Relaxed structures: CdGaAsS

In CdGaAsS, every S atom was replaced by O, Se or Te. Each began in the structure of CdGaAsS, and the atoms and the lattice relaxed within its symmetry.

CdGaAsO (R3m), relaxed in PBEsol (our DFT code):
{"group": "R3m", "cell": {"a": 3.838, "c": 18.187}, "sites": [["As", "3a", 0, 0, 0.8696], ["Cd", "3a", 0, 0, 0.012], ["Ga", "3a", 0, 0, 0.4869], ["O", "3a", 0, 0, 0.383]]}

CdGaAsO (R3m), relaxed in HSE06 (our DFT code):
{"group": "R3m", "cell": {"a": 3.868, "c": 18.211}, "sites": [["As", "3a", 0, 0, 0.1313], ["Cd", "3a", 0, 0, 0.9884], ["Ga", "3a", 0, 0, 0.5126], ["O", "3a", 0, 0, 0.6162]]}

CdGaAsTe (R3m), relaxed in PBEsol (our DFT code):
{"group": "R3m", "cell": {"a": 4.223, "c": 21.704}, "sites": [["As", "3a", 0, 0, 0.8713], ["Cd", "3a", 0, 0, 0.9905], ["Ga", "3a", 0, 0, 0.506], ["Te", "3a", 0, 0, 0.3836]]}

CdGaAsTe (R3m), relaxed in HSE06 (our DFT code):
{"group": "R3m", "cell": {"a": 4.249, "c": 21.888}, "sites": [["As", "3a", 0, 0, 0.8712], ["Cd", "3a", 0, 0, 0.9907], ["Ga", "3a", 0, 0, 0.5057], ["Te", "3a", 0, 0, 0.3839]]}

CdGaAsTe (R3m), relaxed in LDA (CP2K):
{"group": "R3m", "cell": {"a": 4.202, "c": 21.553}, "sites": [["As", "3a", 0, 0, 0.8713], ["Cd", "3a", 0, 0, 0.9904], ["Ga", "3a", 0, 0, 0.5062], ["Te", "3a", 0, 0, 0.3836]]}

CdGaAsSe (R3m), held on the lattice of CdGaAsS, relaxed in r2SCAN (our DFT code):
{"group": "R3m", "cell": {"a": 4.049, "c": 20.215}, "sites": [["As", "3a", 0, 0, 0.8699], ["Cd", "3a", 0, 0, 0.9957], ["Ga", "3a", 0, 0, 0.5024], ["Se", "3a", 0, 0, 0.3836]]}

CdGaAsSe (R3m), held on the lattice of CdGaAsS, relaxed in PBEsol (our DFT code):
{"group": "R3m", "cell": {"a": 4.035, "c": 20.059}, "sites": [["As", "3a", 0, 0, 0.8701], ["Cd", "3a", 0, 0, 0.996], ["Ga", "3a", 0, 0, 0.5025], ["Se", "3a", 0, 0, 0.3829]]}

CdGaAsSe (R3m), held on the lattice of CdGaAsS, relaxed in HSE06 (our DFT code):
{"group": "R3m", "cell": {"a": 4.062, "c": 20.222}, "sites": [["As", "3a", 0, 0, 0.1301], ["Cd", "3a", 0, 0, 0.0039], ["Ga", "3a", 0, 0, 0.4977], ["Se", "3a", 0, 0, 0.6168]]}
